NaSbOCl4 (C2/m)

This crystal was derived from NaTaOCl4 (C2; itself a constructed crystal) by replacing Ta by Sb.

Our DFT code relaxed the cell in rVV10, with our DFT code's soft PAW datasets, plane waves to 420 eV, Gaussian smearing of 0.02 eV. That geometry also served for the hybrid DD-r2SCANH+SOC (our DFT code). A copy was also relaxed with the hybrid HSE06+D3(BJ) (our DFT code).

Computing times, on virtual CPUs of a shared AMD EPYC server
Method | k-points | One run
rVV10 (our DFT code) | 7×4×7 | 33 s on 1 CPU
r2SCAN+D3(BJ) (our DFT code) | 7×4×7 | 27 s on 1 CPU
DD-r2SCANH+SOC (our DFT code) | 4×2×4 | 4.5 min on 2 CPUs
HSE06+D3(BJ) (our DFT code) | 4×3×4 | 56 s on 1 CPU
One run is the wall time to compute the 7-atom cell from scratch, at fixed geometry with those k-points, plus any analysis of its bands, orbitals and charges, which differs between methods. One run of DD-r2SCANH+SOC (our DFT code) leaves out the run for its permittivity. Semilocal runs correct the energies, forces and stresses of HSE06+D3(BJ) (our DFT code) for a coarse k-mesh, and a single run's time leaves them out.

A machine-learned potential finds that this structure, once disturbed, distorts and gains at least 14 meV per atom. HSE06+D3(BJ) (our DFT code): In tests on layered crystals, this functional made a layer's own lattice about 1% too small, and put the layers about 3% too close. DD-r2SCANH is a dielectric-dependent global hybrid on r2SCAN, whose share of exact exchange is 1/ε∞. By the cell's electronic permittivity in r2SCAN, 1/ε∞ is 28.7%. The HSE06+D3(BJ) k-mesh is coarse, which can put its gap about 0.05 eV off. The geometry comes from the rVV10 functional, which tends to make lattice constants too large, by up to about 3%.

The crystal is monoclinic (C2/m). Its primitive cell in fractional coordinates:
a, b, c = 3.91, 6.938, 6.512 Å; α, β, γ = 107.91°, 107.47°, 90°
O 0.0005 0.5 0
Na 0.0005 0 0
Cl 0.6334 0.3035 0.266
Cl 0.3675 0.6965 0.734
Cl 0.6534 0.8258 0.3059
Cl 0.3475 0.1742 0.6941
Sb 0.5005 0.5 0

Property | rVV10 | HSE06+D3(BJ) | DD-r2SCANH+SOC
Band gap (eV) | 0.99 | 3.01 | 3.64
Formation energy (eV/atom) | −1.236 | −1.255 | n/a
Volume per atom (Å³) | 22.79 | 21.84 | n/a
Bulk modulus (GPa) | 28 | 30 | n/a

In rVV10 the gap is indirect; the valence edge is mainly Cl p and O p; the conduction edge is mainly Cl p and Sb s. BEEF-vdW in the program VASP disagrees on the volume per atom, giving 24.83 Å³.

At 0 K, rVV10 finds it unstable, with imaginary vibration at the zone centre (down to 80i cm⁻¹), though HSE06+D3(BJ) finds no imaginary vibration at the zone centre.